Relaxed structures: amorphous Sn60Zn33Al7 oxide

A learned potential made each cell by melting and quenching, and DFT then relaxed it at 0 K.

A cell of the glass, with its volume free (Al2O62Sn23Zn13), relaxed in r2SCAN+rVV10:
100
Lattice="10.6467 0 0 0 10.6467 0 0 0 10.6467" pbc="T T T"
O 1.411 8.753 0.248
O 6.816 4.022 0.564
Sn 10.426 9.895 0.749
O 3.912 0.503 0.757
O 9.568 3.309 0.752
Sn 7.707 2.259 0.959
O 9.886 6.026 1.109
Sn 3.371 2.428 1.377
Zn 1.81 7.104 1.41
O 6.132 9.665 1.524
O 1.411 3.003 1.634
O 9.067 8.768 1.657
O 9.011 0.817 1.755
O 6.695 6.644 1.833
O 5.913 1.744 1.866
Sn 5.116 7.919 2.046
O 0.973 0.045 2.201
O 4.211 4.005 2.179
Sn 10.613 4.399 2.206
O 3.615 6.666 2.174
Zn 6.16 4.691 2.299
Al 4.961 0.26 2.397
Sn 8.616 6.989 2.38
Zn 7.831 9.989 2.735
O 3.897 9.453 2.777
O 3.622 1.364 3.138
O 7.573 3.327 3.132
O 1.205 8.129 3.109
O 1.407 5.509 3.195
Sn 10.457 1.142 3.402
O 9.294 5.443 3.516
Sn 3.445 5.143 3.627
Sn 2.187 9.783 3.708
O 6.185 0.137 3.79
Zn 6.247 2.141 3.828
O 10.245 3.039 3.763
O 7.871 8.11 3.912
O 5.439 5.304 4.071
O 9.282 10.457 4.22
O 5.388 8.087 4.387
O 1.458 0.822 4.608
Sn 8.658 3.951 4.744
Sn 1.25 6.999 4.793
O 2.454 3.726 4.953
Sn 3.253 1.893 5.109
O 3.221 6.468 5.121
O 5.133 2.527 5.287
O 10.053 7.39 5.39
Sn 5.676 9.784 5.437
Sn 6.219 6.601 5.456
O 1.976 8.832 5.541
Sn 8.807 8.994 5.494
O 3.842 10.609 5.569
O 7.416 5.074 5.865
O 8.008 2.577 6.128
O 10.088 4.299 6.264
O 7.302 10.442 6.288
Zn 6.206 3.538 6.472
O 1.335 5.928 6.591
O 7.617 7.722 6.639
Sn 1.451 3.651 6.936
Al 3.185 6.081 6.917
Zn 9.989 6.167 6.913
O 0.137 1.827 6.997
O 2.738 2.007 7.065
O 5.062 6.14 7.055
O 4.946 8.778 7.078
Sn 3.072 9.503 7.171
O 9.55 9.457 7.263
Sn 9.236 3.043 7.704
O 3.03 4.552 7.817
Zn 7.336 0.514 8.129
O 3.015 7.497 8.108
Sn 10.527 0.245 8.298
O 5.773 3.233 8.298
O 1.486 9.676 8.308
Zn 4.036 2.311 8.497
Sn 8.387 8.211 8.593
O 10 6.954 8.679
O 4.001 0.099 8.777
O 8.915 1.41 8.791
O 0.342 3.766 8.78
O 8.413 4.492 8.804
Sn 5.102 7.446 8.761
O 6.748 9.378 8.937
O 7.017 6.795 9.215
Zn 1.271 7.584 9.228
Sn 6.508 4.749 9.404
O 9.478 9.576 9.691
Zn 2.98 4.902 9.795
O 4.771 5.694 9.807
Zn 10.111 5.316 9.885
O 6.725 1.206 10.049
O 3.098 2.938 10.123
O 0.727 0.754 10.163
Zn 2.495 10.314 10.167
Sn 5.479 10.306 10.244
Zn 0.652 2.677 10.426
O 1.519 5.952 10.434
O 4.595 8.443 10.488

A cell of the glass, with its volume free (Al4O62Sn22Zn12), relaxed in r2SCAN+rVV10:
100
Lattice="10.7079 0 0 0 10.7079 0 0 0 10.7079" pbc="T T T"
O 10.619 3.198 0.111
Al 6.125 9.285 0.248
Sn 8.672 3.822 0.284
O 2.275 4.5 0.626
O 6.977 4.899 0.592
O 4.393 8.703 0.567
O 7.808 9.862 0.794
Zn 6.189 1.575 0.913
O 9.887 5.366 1.043
Zn 0.612 8.146 1.053
Sn 1.294 2.275 1.2
O 6.583 7.418 1.189
O 10.586 0.783 1.287
O 7.903 2.275 1.518
Sn 3.357 10.158 1.514
O 4.28 5.434 1.809
O 5.364 0.063 1.923
O 2.804 1.271 2.174
Al 2.566 5.225 2.309
O 1.501 9.452 2.299
Sn 6.143 5.779 2.386
O 1.372 6.62 2.39
O 9.816 8.095 2.434
Zn 8.143 8.938 2.425
O 1.436 3.525 2.785
Sn 10.037 6.191 2.819
Zn 10.691 10.69 3.063
Al 8.026 1.696 3.214
O 8.073 5.725 3.241
O 8.759 0.097 3.404
O 3.822 9.249 3.368
O 6.094 4.039 3.525
O 6.785 8.762 3.804
Zn 2.612 2.169 3.919
Sn 5.508 10.294 3.862
O 8.901 2.985 4.044
O 6.522 1.331 4.108
O 2.864 5.171 4.068
Sn 1.944 8.738 4.097
O 0.838 1.375 4.321
O 5.509 6.402 4.361
Zn 0.104 3.257 4.45
O 10.521 5.39 4.549
O 0.095 9.494 4.831
Sn 7.777 4.413 4.867
Sn 4.578 4.59 4.897
Zn 8.796 10.066 5.205
O 3.829 2.679 5.284
O 2.348 7.485 5.497
Sn 6.623 7.629 5.494
O 2.538 10.166 5.506
Sn 1.546 5.669 5.635
Zn 5.592 1.851 5.773
O 8.041 6.225 5.839
O 5.16 10.458 5.82
O 1.22 3.744 6.008
Sn 0.783 0.354 6.062
O 6.143 4.017 6.069
O 9.537 0.881 6.325
O 7.706 9.047 6.33
O 3.398 5.045 6.59
O 8.718 3.811 6.813
O 5.09 7.78 6.793
Sn 3.776 9.328 6.841
Al 2.556 3.313 7.13
O 0.392 6.343 7.227
O 1.761 1.647 7.314
O 6.618 1.75 7.464
Sn 9.071 5.77 7.558
Zn 4.01 6.416 7.76
O 0.918 9.844 7.756
Zn 6.791 3.816 7.922
Sn 8.813 1.721 7.969
O 4.102 2.94 8.082
O 2.8 7.999 8.129
Zn 7.762 8.975 8.241
O 3.737 0.034 8.278
O 9.206 7.656 8.289
O 7.127 5.659 8.395
Sn 0.466 8.03 8.507
O 2.016 4.305 8.714
Sn 5.171 1.365 8.822
O 8.242 0.003 8.887
Sn 1.763 0.583 9.043
O 10.476 1.164 9.215
O 9.615 4.963 9.288
O 7.929 2.819 9.409
O 6.391 8.312 9.438
O 4.521 5.765 9.542
Sn 3.647 3.91 9.928
Zn 3.142 8.132 10.011
Sn 0.692 5.005 10.128
Sn 6.389 6.422 10.073
O 1.31 6.966 10.088
O 5.8 0.189 10.208
O 10.452 9.002 10.235
O 2.487 2.035 10.264
O 5.212 2.763 10.396
O 2.242 9.977 10.493
Sn 9.409 10.65 10.536

A cell of the glass, with its volume free (Al2O62Sn23Zn13), relaxed in r2SCAN+rVV10:
100
Lattice="10.6852 0 0 0 10.6852 0 0 0 10.6852" pbc="T T T"
Sn 6.954 4.922 0.037
O 4.859 9.512 0.048
O 0.951 4.327 0.246
O 0.009 1.937 0.499
O 2.834 2.229 0.474
Sn 3.452 0.238 0.55
Zn 8.68 2.435 0.555
O 1.592 10.025 0.573
Sn 10.282 10.679 0.709
O 5.238 1.228 0.875
O 6.154 6.665 0.907
Sn 8.075 7.877 0.919
Zn 6.629 10.579 1.002
Zn 2.372 5.234 1.291
O 9.874 8.784 1.256
O 9.088 6.087 1.405
Sn 1.109 8.075 1.361
O 8.411 0.723 1.487
O 3.182 7.647 1.569
Sn 4.601 2.925 1.718
O 6.565 4.233 1.986
O 4.006 4.79 2.201
O 0.992 6.244 2.201
O 7.07 9.038 2.221
Zn 0.115 2.301 2.526
O 9.152 3.435 2.468
O 3.9 10.288 2.472
O 10.545 0.449 2.803
Sn 10.173 5.156 2.925
Sn 5.642 5.68 3.126
O 3.012 2.116 3.219
O 1.29 8.84 3.178
O 0.965 3.783 3.315
O 5.604 2.236 3.399
Zn 7.47 2.884 3.381
Sn 3.258 8.608 3.423
Zn 8.688 10.679 3.42
O 7.298 6.737 3.59
O 5.016 7.612 3.764
Al 6.68 8.521 3.879
Sn 4.348 0.8 4.142
Zn 0.902 10.597 4.281
O 5.728 10.052 4.578
O 8.004 1.343 4.718
O 9.969 5.952 4.699
O 8.182 9.176 4.699
Sn 2.087 3.027 4.831
O 2.83 10.173 4.814
O 4.815 5.065 4.926
O 7.478 4.068 4.991
O 2.737 7.442 5.029
Zn 7.945 5.924 5.262
O 0.853 1.586 5.554
O 3.784 2.063 5.739
Zn 7.116 10.495 5.896
O 1.854 4.611 5.951
Sn 4.422 6.798 5.97
O 0.176 9.703 5.98
Zn 5.218 3.497 6.068
Zn 9.397 8.428 6.099
Sn 8.351 2.687 6.192
O 6.397 6.983 6.279
Sn 2.078 8.96 6.353
Sn 0.099 5.404 6.524
O 9.898 3.637 6.812
O 4.098 8.746 6.775
O 9.002 6.529 6.907
O 8.99 0.96 7.214
O 6.629 2.684 7.17
O 1.076 7.389 7.161
Sn 0.309 0.791 7.446
O 3.617 6.008 7.596
O 8.139 8.911 7.564
O 2.093 10.54 7.612
Zn 3.009 1.718 7.679
O 6.233 0.05 7.803
O 4.29 3.156 8.023
Sn 7.364 7.069 8.08
O 0.558 5.278 8.524
Sn 4.686 9.526 8.509
O 1.289 2.18 8.617
O 6.498 5.331 8.793
Sn 2.082 6.679 8.77
Sn 8.142 10.502 8.783
Sn 5.745 2.051 8.921
Zn 4.556 4.853 8.852
O 5.707 7.839 8.993
O 4.087 0.701 9.151
O 3.097 8.359 9.327
O 10.098 10.583 9.328
O 7.475 1.503 9.752
O 8.475 6.803 9.824
O 8.7 4.08 10.239
Sn 10.134 5.547 10.231
O 3.405 5.812 10.229
Al 1.33 2.715 10.299
O 0.746 7.162 10.281
O 5.453 3.555 10.429
O 7.608 9.409 10.368
Sn 4.481 7.525 10.684

A cell of the glass, with its volume free (Al2O61Sn23Zn12), relaxed in r2SCAN+rVV10:
98
Lattice="10.6081 0 0 0 10.6081 0 0 0 10.6081" pbc="T T T"
O 8.88 5.311 0.051
O 3.482 3.178 0.249
O 3.28 0.393 0.575
Zn 10.085 3.744 0.604
Sn 6.854 5.18 0.617
Zn 9.623 7.083 0.722
Sn 9.229 0.657 1.011
Sn 2.601 4.918 0.984
O 1.685 8.269 1.086
Sn 6.871 9.258 1.155
O 6.856 3.303 1.317
Sn 1.542 10.22 1.422
O 0.785 4.605 1.781
Sn 3.51 1.948 1.857
O 8.223 8.009 1.91
O 7.456 0.45 1.988
O 3.403 6.385 2.092
O 9.568 2.316 2.187
O 1.634 1.465 2.296
O 6.231 6.002 2.291
O 10.213 10.013 2.299
O 10.511 6.903 2.458
O 3.362 3.768 2.755
O 5.816 9.252 2.903
O 2.758 9.642 2.918
Sn 7.85 3.057 3.043
Zn 4.921 4.852 3.102
Sn 2.229 7.647 3.126
O 4.696 1.227 3.342
O 8.819 4.792 3.253
Al 10.606 5.27 3.337
Zn 5.491 7.388 3.311
Sn 9.584 8.354 3.48
Zn 0.427 2.022 3.655
Zn 7.268 0.079 3.94
O 6.323 3.792 4.132
Sn 4.282 9.966 4.133
O 1.549 6.032 4.191
O 0.389 3.804 4.42
O 3.94 7.941 4.408
O 0.779 8.665 4.355
O 8.155 1.739 4.6
Zn 4.871 2.666 4.72
O 8.294 9.212 4.746
Zn 8.041 5.481 4.904
O 9.686 6.565 4.976
O 6.556 6.912 4.989
Sn 2.214 4.373 5.092
O 4.184 4.989 5.067
O 0.068 0.785 5.21
O 2.766 2.489 5.22
O 5.893 10.196 5.495
O 3 10.422 5.675
Sn 1.033 9.824 6.049
Sn 7.037 8.5 6.203
Sn 9.28 1.733 6.326
Sn 5.453 5.773 6.339
Sn 0.352 6.806 6.514
O 4.967 2.201 6.575
O 7.32 5.063 6.728
O 1.943 8.067 6.698
O 1.68 5.23 6.84
O 10.159 8.716 6.887
Sn 3.088 1.522 6.966
O 5.347 7.681 7.246
Zn 3.652 8.749 7.162
Sn 6.082 0.815 7.448
O 7.627 2.093 7.377
O 10.556 2.873 7.361
O 8.157 7.499 7.626
O 7.247 9.821 7.72
O 1.587 0.486 7.779
O 9.609 0.39 7.946
O 4.304 10.538 7.946
O 10.182 5.579 8.04
O 4.596 5.381 8.082
O 2.876 3.178 8.161
Al 1.229 4.465 8.451
Sn 8.217 5.667 8.523
Sn 9.063 9.148 8.601
Sn 0.263 1.606 8.964
O 3.318 8.174 9.146
Sn 4.604 3.655 9.197
O 5.611 1.863 9.26
O 6.839 4.255 9.303
Zn 7.479 2.441 9.424
Sn 4.96 7.056 9.411
O 10.238 7.951 9.708
O 0.797 3.335 9.788
O 1.982 5.611 9.753
O 6.936 6.777 9.844
Zn 4.056 10.014 9.808
Zn 1.567 7.551 9.864
O 9.133 2.105 10.181
O 8.22 9.924 10.343
O 0.371 0.287 10.51
O 5.403 8.794 10.549
O 4.739 5.347 10.598

A cell of the glass, with its volume free (Al4O62Sn22Zn12), relaxed in r2SCAN+rVV10:
100
Lattice="10.6528 0 0 0 10.6528 0 0 0 10.6528" pbc="T T T"
O 2.802 1.686 0.147
O 3.694 3.966 0.146
Zn 6.053 8.851 0.439
Sn 0.985 0.799 0.513
O 8.444 2.783 0.574
O 6.067 1.592 0.694
Zn 6.649 3.483 0.672
Sn 10.097 3.838 0.757
O 1.316 4.676 0.874
O 3.378 6.936 0.855
Sn 8.08 0.872 1.037
O 0.803 7.43 1.016
O 4.508 10.042 0.954
O 9.927 10.588 1.208
O 5.768 4.973 1.478
O 7.428 9.721 1.466
O 1.696 9.865 1.471
Al 1.897 6.209 1.705
Zn 3.261 8.745 1.661
O 0.69 2.361 1.847
Sn 2.617 3.315 1.814
O 5.936 7.657 2.048
Sn 0.027 8.896 2.163
O 9.564 4.337 2.634
O 3.12 5.114 2.642
Zn 4.685 0.545 2.654
O 9.169 7.715 2.754
O 8.303 1.449 3.01
O 3.357 2.039 3.02
Sn 5.335 6.038 3.063
Sn 7.388 8.589 3.149
O 1.087 6.461 3.368
O 3.245 9.961 3.564
Zn 9.804 6.062 3.767
O 3.846 7.25 3.838
O 5.815 9.806 3.819
O 5.577 1.828 3.913
Sn 9.621 2.76 3.887
O 0.374 9.586 4.058
O 5.137 4.459 4.244
O 6.942 6.818 4.225
Al 4.121 2.691 4.59
Sn 2.507 5.754 4.602
O 8.165 9.814 4.615
Sn 7.039 0.834 4.717
O 0.567 1.828 4.664
Sn 1.805 0.155 4.794
O 2.606 3.793 4.905
Sn 4.367 8.901 4.913
O 9.706 4.536 5.134
O 8.259 2.353 5.395
O 3.29 1.3 5.615
Zn 9.77 9.509 5.636
O 9.287 7.541 5.672
Al 5.155 4.778 5.947
O 2.701 9.172 5.995
Zn 1.337 3.06 6.131
O 3.942 6.027 6.138
Sn 7.38 7.128 6.172
O 1.406 5.981 6.273
O 5.652 8.245 6.285
O 4.829 3.139 6.421
O 6.024 0.566 6.479
O 6.761 5.184 6.556
Sn 8.653 3.902 6.737
O 0.751 10.644 6.714
Zn 10.432 6.685 6.968
Al 3.974 1.706 7.255
O 10.365 2.867 7.258
O 8.834 10.549 7.305
O 2.505 2.7 7.777
O 8.987 5.621 7.773
Sn 2.725 6.415 7.77
Sn 2.065 9.52 7.935
O 7.499 7.852 8.012
Sn 7.048 0.903 8.129
O 7.607 2.833 8.051
Sn 10.281 1.126 8.177
O 0.904 7.851 8.171
Zn 5.823 3.822 8.302
Zn 5.459 8.492 8.254
O 3.491 0.236 8.353
O 3.515 8.117 8.486
O 4.176 5.231 8.643
O 5.178 2.008 8.692
Zn 8.729 9.294 8.899
O 1.451 5.418 8.991
O 6.051 10.129 9.267
O 0.766 10.544 9.323
Sn 2.183 3.633 9.454
Sn 7.945 6.351 9.462
O 8.545 0.618 9.609
O 6.61 4.814 9.754
O 0.391 2.537 9.889
Zn 0.199 6.891 9.918
O 5.988 7.305 9.945
Sn 4.557 0.745 10.141
O 9.106 7.909 10.058
O 9.466 5.419 10.446
Sn 4.776 5.782 10.522

A cell of the glass, with its volume free (Al2O62Sn23Zn13), relaxed in r2SCAN+rVV10:
100
Lattice="10.8384 0 0 0 10.8384 0 0 0 10.8384" pbc="T T T"
Sn 3.998 2.235 0.227
O 0.212 0.134 0.292
Sn 6.681 6.716 0.397
O 10.332 2.594 0.488
O 8.654 6.041 0.487
O 0.16 5.066 0.797
Zn 5.281 9.758 0.976
O 5.357 0.853 1.119
O 2.142 2.955 1.053
Sn 2.968 7.47 1.172
Zn 8.184 9.686 1.324
Sn 10.298 6.913 1.352
O 2.73 0.597 1.473
Sn 6.905 2.035 1.478
O 6.673 8.468 1.619
Sn 0.849 1.519 1.69
O 5.175 3.304 1.712
Sn 9.65 3.956 1.864
O 8.151 0.605 2.18
O 6.53 5.933 2.246
O 1.123 7.703 2.22
O 9.396 8.491 2.249
O 3.892 9.001 2.245
O 7.839 3.492 2.427
O 3.627 6.211 2.614
O 0.05 2.817 3.034
O 9.863 5.605 3.011
O 0.747 10.8 3.008
Sn 5.341 4.669 3.199
Sn 2.762 10.363 3.171
Zn 6.827 7.521 3.415
Sn 10.804 8.999 3.593
Zn 8.192 0.429 4.157
O 3.316 0.985 4.387
O 1.806 9.076 4.473
O 6.264 10.72 4.539
O 5.969 3.188 4.553
O 3.774 4.612 4.605
O 5.603 6.349 4.646
Sn 3.611 6.71 4.566
Zn 5.199 1.407 4.807
Al 9.779 5.698 4.773
O 9.523 9.997 4.806
Zn 10.626 2.69 4.934
O 10.22 7.405 4.861
O 8.745 2.116 4.953
O 8.123 5.251 5.196
O 7.359 8.223 5.195
O 4.051 8.552 5.407
Sn 7.573 3.45 5.78
O 10.719 4.581 5.811
O 2.007 6.712 5.756
O 0.552 1.25 5.924
Sn 5.831 9.356 5.971
Sn 2.47 1.397 6.235
Sn 9.232 8.519 6.226
O 2.298 3.404 6.383
Sn 4.288 3.991 6.479
Zn 6.837 6.458 6.46
Sn 2.125 8.76 6.487
O 4.458 1.988 6.631
O 0.229 9.16 7.012
Zn 10.282 0.169 7.107
O 6.169 4.522 7.067
Sn 1.418 5.16 7.096
O 2.914 10.523 7.09
O 8.65 6.941 7.302
O 8.565 9.89 7.511
O 6.022 10.693 7.452
O 7.977 2.63 7.557
O 5.904 8.034 7.57
O 3.48 5.393 7.66
Zn 9.922 3.243 8.168
O 2.644 7.975 8.235
O 0.43 6.506 8.26
Zn 4.69 0.792 8.485
O 10.259 1.393 8.566
O 0.862 3.912 8.659
Sn 7.077 9.498 8.822
O 8.81 4.631 8.947
Zn 4.328 8.346 9.016
Sn 6.999 3.581 9.074
Sn 9.267 6.548 9.176
O 5.477 2.347 9.479
Zn 4.306 5.544 9.488
Al 1.379 7.54 9.469
O 3.141 1.061 9.644
O 7.635 7.754 9.731
O 6.197 5.193 9.95
O 5.342 9.739 9.859
O 3.485 3.931 10.052
Sn 9.459 1.052 10.298
O 10.56 7.697 10.293
O 8.156 10.397 10.332
Sn 1.579 4.274 10.48
O 2.178 6.24 10.491
Zn 2.064 10.59 10.463
O 7.879 2.396 10.567
O 2.243 8.732 10.604
O 4.667 7.156 10.757
